Relaxed structures from a DFT study of Ru(cyclo[CCHCHCHCH])Cp adsorbed on Ru(0001)

They can include metastable forms and reference structures, such as a clean host or a free molecule. Learned potentials proposed many of the starting structures, and made any amorphous part.

A slab (C10H9Ru101), relaxed in rev-vdW-DF2 with the first 50 atoms held:
120
Lattice="13.5531 0 0 -6.7765 11.7373 0 0 0 25" pbc="T T F"
Ru 0 1.565 6
Ru 2.711 1.565 6
Ru 5.421 1.565 6
Ru 8.132 1.565 6
Ru 10.842 1.565 6
Ru -1.355 3.912 6
Ru 1.355 3.912 6
Ru 4.066 3.912 6
Ru 6.777 3.912 6
Ru 9.487 3.912 6
Ru -2.711 6.26 6
Ru 0 6.26 6
Ru 2.711 6.26 6
Ru 5.421 6.26 6
Ru 8.132 6.26 6
Ru -4.066 8.607 6
Ru -1.355 8.607 6
Ru 1.355 8.607 6
Ru 4.066 8.607 6
Ru 6.776 8.607 6
Ru -5.421 10.955 6
Ru -2.711 10.955 6
Ru 0 10.955 6
Ru 2.711 10.955 6
Ru 5.421 10.955 6
Ru 1.355 0.782 8.138
Ru 4.066 0.782 8.138
Ru 6.777 0.782 8.138
Ru 9.487 0.782 8.138
Ru 12.198 0.782 8.138
Ru 0 3.13 8.138
Ru 2.711 3.13 8.138
Ru 5.421 3.13 8.138
Ru 8.132 3.13 8.138
Ru 10.843 3.13 8.138
Ru -1.355 5.477 8.138
Ru 1.355 5.477 8.138
Ru 4.066 5.477 8.138
Ru 6.777 5.477 8.138
Ru 9.487 5.477 8.138
Ru -2.711 7.825 8.138
Ru 0 7.825 8.138
Ru 2.711 7.825 8.138
Ru 5.421 7.825 8.138
Ru 8.132 7.825 8.138
Ru -4.066 10.172 8.138
Ru -1.355 10.172 8.138
Ru 1.355 10.172 8.138
Ru 4.066 10.172 8.138
Ru 6.777 10.172 8.138
Ru 0 1.573 10.275
Ru 2.711 1.566 10.27
Ru 5.42 1.566 10.273
Ru 8.134 1.566 10.273
Ru 10.841 1.566 10.271
Ru -1.349 3.912 10.272
Ru 1.348 3.911 10.272
Ru 4.068 3.917 10.278
Ru 6.775 3.89 10.253
Ru 9.484 3.915 10.278
Ru -2.708 6.264 10.275
Ru 0 6.26 10.274
Ru 2.705 6.264 10.275
Ru 5.416 6.264 10.252
Ru 8.136 6.263 10.253
Ru -4.068 8.607 10.281
Ru -1.352 8.609 10.279
Ru 1.351 8.609 10.278
Ru 4.066 8.608 10.281
Ru 6.777 8.61 10.274
Ru -5.423 10.954 10.28
Ru -2.714 10.956 10.278
Ru -0.001 10.958 10.282
Ru 2.713 10.957 10.278
Ru 5.421 10.956 10.28
Ru 1.358 0.788 12.34
Ru 4.061 0.784 12.342
Ru 6.777 0.771 12.35
Ru 9.496 0.784 12.343
Ru 12.198 0.789 12.34
Ru 0 3.134 12.347
Ru 2.713 3.13 12.336
Ru 10.843 3.128 12.338
Ru -1.353 5.478 12.339
Ru 1.355 5.475 12.339
Ru 4.026 5.473 12.332
Ru 6.775 5.489 12.333
Ru 9.525 5.471 12.333
Ru -2.678 7.834 12.335
Ru 0.001 7.821 12.344
Ru 2.68 7.836 12.334
Ru -4.045 10.191 12.337
Ru -1.359 10.181 12.341
Ru 1.359 10.179 12.341
Ru 4.044 10.191 12.337
Ru 6.775 10.207 12.334
Ru 5.332 3.101 12.385
Ru 8.227 3.097 12.385
Ru 5.404 7.846 12.429
Ru 8.151 7.847 12.429
Ru 6.783 3.873 14.364
C 6.786 5.943 14.356
C 5.61 6.834 14.48
C 7.957 6.838 14.482
C 6.043 8.197 14.576
C 7.521 8.2 14.577
H 4.63 6.479 14.809
H 8.941 6.486 14.804
H 5.456 9.001 15.022
H 8.105 9.004 15.024
H 6.796 0.889 15.055
C 6.794 1.88 15.51
H 4.604 2.331 15.718
H 8.984 2.344 15.698
C 5.635 2.634 15.877
C 7.952 2.641 15.866
C 6.075 3.843 16.495
C 7.511 3.846 16.489
H 5.434 4.626 16.891
H 8.151 4.633 16.878

A slab (C10H9Ru101), relaxed in rev-vdW-DF2 with the first 50 atoms held:
120
Lattice="13.5531 0 0 -6.7765 11.7373 0 0 0 25" pbc="T T F"
Ru 0 1.565 6
Ru 2.711 1.565 6
Ru 5.421 1.565 6
Ru 8.132 1.565 6
Ru 10.842 1.565 6
Ru -1.355 3.912 6
Ru 1.355 3.912 6
Ru 4.066 3.912 6
Ru 6.777 3.912 6
Ru 9.487 3.912 6
Ru -2.711 6.26 6
Ru 0 6.26 6
Ru 2.711 6.26 6
Ru 5.421 6.26 6
Ru 8.132 6.26 6
Ru -4.066 8.607 6
Ru -1.355 8.607 6
Ru 1.355 8.607 6
Ru 4.066 8.607 6
Ru 6.776 8.607 6
Ru -5.421 10.955 6
Ru -2.711 10.955 6
Ru 0 10.955 6
Ru 2.711 10.955 6
Ru 5.421 10.955 6
Ru 1.355 0.782 8.138
Ru 4.066 0.782 8.138
Ru 6.777 0.782 8.138
Ru 9.487 0.782 8.138
Ru 12.198 0.782 8.138
Ru 0 3.13 8.138
Ru 2.711 3.13 8.138
Ru 5.421 3.13 8.138
Ru 8.132 3.13 8.138
Ru 10.843 3.13 8.138
Ru -1.355 5.477 8.138
Ru 1.355 5.477 8.138
Ru 4.066 5.477 8.138
Ru 6.777 5.477 8.138
Ru 9.487 5.477 8.138
Ru -2.711 7.825 8.138
Ru 0 7.825 8.138
Ru 2.711 7.825 8.138
Ru 5.421 7.825 8.138
Ru 8.132 7.825 8.138
Ru -4.066 10.172 8.138
Ru -1.355 10.172 8.138
Ru 1.355 10.172 8.138
Ru 4.066 10.172 8.138
Ru 6.777 10.172 8.138
Ru 0.001 1.565 10.281
Ru 2.708 1.567 10.274
Ru 5.427 1.562 10.276
Ru 8.132 1.576 10.256
Ru 10.84 1.569 10.274
Ru -1.357 3.913 10.286
Ru 1.348 3.914 10.272
Ru 4.063 3.917 10.277
Ru 6.772 3.918 10.277
Ru 9.478 3.912 10.281
Ru -2.708 6.262 10.279
Ru 0 6.26 10.278
Ru 2.707 6.261 10.291
Ru 5.416 6.261 10.266
Ru 8.142 6.264 10.257
Ru -4.068 8.61 10.274
Ru -1.36 8.608 10.28
Ru 1.356 8.601 10.285
Ru 4.067 8.609 10.276
Ru 6.778 8.609 10.267
Ru -0.001 10.943 10.263
Ru -5.419 10.954 10.276
Ru -2.714 10.953 10.266
Ru 2.708 10.953 10.274
Ru 5.422 10.956 10.266
Ru 1.357 0.783 12.343
Ru 4.042 0.783 12.331
Ru 12.227 0.776 12.331
Ru -0.009 3.127 12.346
Ru 2.698 3.125 12.339
Ru 10.871 3.163 12.339
Ru -1.361 5.478 12.344
Ru 1.353 5.473 12.343
Ru 9.507 5.501 12.346
Ru 6.785 5.578 12.346
Ru -2.712 7.831 12.34
Ru -0.003 7.827 12.343
Ru 2.719 7.834 12.344
Ru 5.423 7.839 12.335
Ru 8.128 7.824 12.335
Ru 1.354 10.123 12.347
Ru 4.095 10.15 12.334
Ru -4.064 10.172 12.346
Ru -1.385 10.157 12.331
Ru 6.775 10.173 12.34
Ru 6.768 0.769 12.352
Ru 9.521 0.76 12.359
Ru 5.307 3.085 12.382
Ru 4.071 5.484 12.36
Ru 8.127 3.152 12.472
C 7.593 2.425 14.424
Ru 6.503 4.141 14.381
C 8.176 0.138 14.491
C 9.405 0.891 14.529
C 7.05 1.044 14.473
C 9.041 2.305 14.496
H 9.709 3.096 14.845
H 1.333 10.816 14.773
H 6.089 0.8 14.932
H 10.327 0.512 14.972
H 3.985 5.753 14.999
C 4.849 5.275 15.464
H 6.388 6.913 15.485
C 6.109 5.895 15.743
H 4.089 3.203 15.908
C 4.891 3.933 15.972
C 6.92 4.952 16.451
C 6.161 3.748 16.59
H 7.931 5.121 16.812
H 6.507 2.833 17.064

A slab (C10H9Ru101), relaxed in rev-vdW-DF2 with the first 50 atoms held:
120
Lattice="13.5531 0 0 -6.7765 11.7373 0 0 0 25" pbc="T T F"
Ru 0 1.565 6
Ru 2.711 1.565 6
Ru 5.421 1.565 6
Ru 8.132 1.565 6
Ru 10.842 1.565 6
Ru -1.355 3.912 6
Ru 1.355 3.912 6
Ru 4.066 3.912 6
Ru 6.777 3.912 6
Ru 9.487 3.912 6
Ru -2.711 6.26 6
Ru 0 6.26 6
Ru 2.711 6.26 6
Ru 5.421 6.26 6
Ru 8.132 6.26 6
Ru -4.066 8.607 6
Ru -1.355 8.607 6
Ru 1.355 8.607 6
Ru 4.066 8.607 6
Ru 6.776 8.607 6
Ru -5.421 10.955 6
Ru -2.711 10.955 6
Ru 0 10.955 6
Ru 2.711 10.955 6
Ru 5.421 10.955 6
Ru 1.355 0.782 8.138
Ru 4.066 0.782 8.138
Ru 6.777 0.782 8.138
Ru 9.487 0.782 8.138
Ru 12.198 0.782 8.138
Ru 0 3.13 8.138
Ru 2.711 3.13 8.138
Ru 5.421 3.13 8.138
Ru 8.132 3.13 8.138
Ru 10.843 3.13 8.138
Ru -1.355 5.477 8.138
Ru 1.355 5.477 8.138
Ru 4.066 5.477 8.138
Ru 6.777 5.477 8.138
Ru 9.487 5.477 8.138
Ru -2.711 7.825 8.138
Ru 0 7.825 8.138
Ru 2.711 7.825 8.138
Ru 5.421 7.825 8.138
Ru 8.132 7.825 8.138
Ru -4.066 10.172 8.138
Ru -1.355 10.172 8.138
Ru 1.355 10.172 8.138
Ru 4.066 10.172 8.138
Ru 6.777 10.172 8.138
Ru 0.003 1.563 10.278
Ru 2.709 1.564 10.267
Ru 5.423 1.567 10.267
Ru 8.132 1.567 10.276
Ru 10.843 1.562 10.273
Ru -1.356 3.921 10.273
Ru 1.357 3.908 10.276
Ru 4.074 3.919 10.255
Ru 6.778 3.909 10.273
Ru 9.481 3.913 10.265
Ru -2.724 6.267 10.263
Ru 0.008 6.256 10.257
Ru 2.706 6.252 10.282
Ru 5.424 6.262 10.279
Ru 8.129 6.257 10.279
Ru -4.072 8.613 10.285
Ru -1.359 8.608 10.275
Ru 1.357 8.603 10.274
Ru 4.066 8.605 10.286
Ru 6.775 8.609 10.278
Ru 5.419 10.949 10.273
Ru -5.423 10.953 10.291
Ru -2.71 10.956 10.275
Ru -0.001 10.957 10.267
Ru 2.71 10.955 10.28
Ru 4.082 0.777 12.335
Ru 6.777 0.781 12.34
Ru 9.488 0.782 12.34
Ru 12.189 0.773 12.339
Ru 2.812 3.085 12.35
Ru 5.417 3.126 12.337
Ru 8.133 3.13 12.347
Ru 10.829 3.111 12.329
Ru 4.096 5.481 12.346
Ru 6.782 5.472 12.34
Ru 9.459 5.46 12.333
Ru -2.757 7.85 12.348
Ru 2.756 7.829 12.338
Ru 5.42 7.819 12.344
Ru 8.133 7.821 12.343
Ru -4.054 10.175 12.342
Ru -1.363 10.206 12.334
Ru 1.364 10.199 12.331
Ru 4.057 10.167 12.345
Ru 6.77 10.172 12.344
Ru 1.364 0.787 12.362
Ru -0.105 3.057 12.38
Ru -1.371 5.474 12.351
Ru -0.002 7.863 12.361
Ru 1.373 5.46 12.474
Ru 1.402 3.541 14.373
C 0.472 5.35 14.425
C -0.994 5.576 14.472
C 1.098 6.661 14.501
C -1.21 7.006 14.492
C 0.06 7.688 14.532
H -2.158 7.482 14.773
H -1.689 4.87 14.932
H 2.118 6.838 14.851
H 1.482 0.551 14.991
H 0.196 8.674 14.978
C 1.526 1.538 15.455
H 3.726 2.005 15.461
C 2.712 2.293 15.727
H -0.637 1.961 15.916
C 0.404 2.27 15.972
C 2.332 3.475 16.44
C 0.91 3.451 16.589
H 3.004 4.251 16.797
H 0.311 4.221 17.069
